Relaxed crystal structures

La2Th3O9 (I-4m2), relaxed in HSE06:
{"group": "I-4m2", "cell": {"a": 3.964, "c": 28.346}, "sites": [["La", "4e", 0, 0, 0.193], ["Th", "2a", 0, 0, 0], ["Th", "4e", 0, 0, 0.4017], ["O", "2c", 0, 0.5, 0.25], ["O", "4f", 0, 0.5, 0.0462], ["O", "4f", 0, 0.5, 0.143], ["O", "4f", 0, 0.5, 0.5522], ["O", "4f", 0, 0.5, 0.6524]]}

PbLa2Ti4O12 (Amm2), relaxed in HSE06:
{"group": "Amm2", "cell": {"a": 7.783, "b": 7.716, "c": 7.833}, "sites": [["La", "2a", 0, 0, 0.2638], ["La", "2a", 0, 0, 0.753], ["Pb", "2b", 0.5, 0, 0.2887], ["Ti", "8f", 0.2587, 0.247, 0.0125], ["O", "4d", 0, 0.2792, -0.0032], ["O", "4e", 0.5, 0.2398, -0.0061], ["O", "4c", 0.2077, 0, 0.0022], ["O", "4c", 0.2558, 0, 0.4834], ["O", "8f", 0.2286, 0.2518, 0.2453]]}

LaInTi2O6 (Fm-3m), relaxed in HSE06:
{"group": "Fm-3m", "cell": {"a": 7.832}, "sites": [["La", "4a", 0, 0, 0], ["In", "4b", 0.5, 0.5, 0.5], ["Ti", "8c", 0.25, 0.25, 0.25], ["O", "24d", 0, 0.25, 0.25]]}

La2Po5O13 (I-4m2), relaxed in HSE06:
{"group": "I-4m2", "cell": {"a": 3.87, "c": 38.989}, "sites": [["La", "4e", 0, 0, 0.2916], ["Po", "2a", 0, 0, 0], ["Po", "4e", 0, 0, 0.4303], ["Po", "4e", 0, 0, 0.1396], ["O", "2c", 0, 0.5, 0.25], ["O", "4f", 0, 0.5, 0.0311], ["O", "4f", 0, 0.5, 0.1007], ["O", "4f", 0, 0.5, 0.1698], ["O", "4f", 0, 0.5, 0.5386], ["O", "4f", 0, 0.5, 0.6087], ["O", "4f", 0, 0.5, 0.6791]]}

LaTa3O6 (P63/mcm), relaxed in HSE06:
{"group": "P6_3/mcm", "cell": {"a": 5.036, "c": 12.266}, "sites": [["La", "2b", 0, 0, 0], ["Ta", "6g", 0.336, 0, 0.25], ["O", "12k", 0.669, 0, 0.1437]]}

LaTa3O6 (P63/mcm), relaxed in r2SCAN:
{"group": "P6_3/mcm", "cell": {"a": 5.042, "c": 12.321}, "sites": [["La", "2b", 0, 0, 0], ["Ta", "6g", 0.3361, 0, 0.25], ["O", "12k", 0.6682, 0, 0.1438]]}

LaTa3O6 (P6322), relaxed in HSE06:
{"group": "P6_322", "cell": {"a": 5.034, "c": 12.268}, "sites": [["La", "2c", "1/3", "2/3", 0.25], ["Ta", "6g", 0.332, 0, 0], ["O", "12i", 0.6646, -0.0015, 0.1063]]}

LaNb3O6 (P63/mcm), relaxed in HSE06:
{"group": "P6_3/mcm", "cell": {"a": 5.043, "c": 12.214}, "sites": [["La", "2b", 0, 0, 0], ["Nb", "6g", 0.3362, 0, 0.25], ["O", "12k", 0.6699, 0, 0.1443]]}

PbLa2Ti4O12 (I4/mmm), relaxed in HSE06:
{"group": "I4/mmm", "cell": {"a": 7.772, "c": 7.748}, "sites": [["Pb", "2a", 0, 0, 0], ["La", "4c", 0, 0.5, 0], ["Ti", "8f", 0.25, 0.25, 0.25], ["O", "8h", 0.2464, 0.2464, 0], ["O", "16n", 0, 0.2637, 0.2443]]}
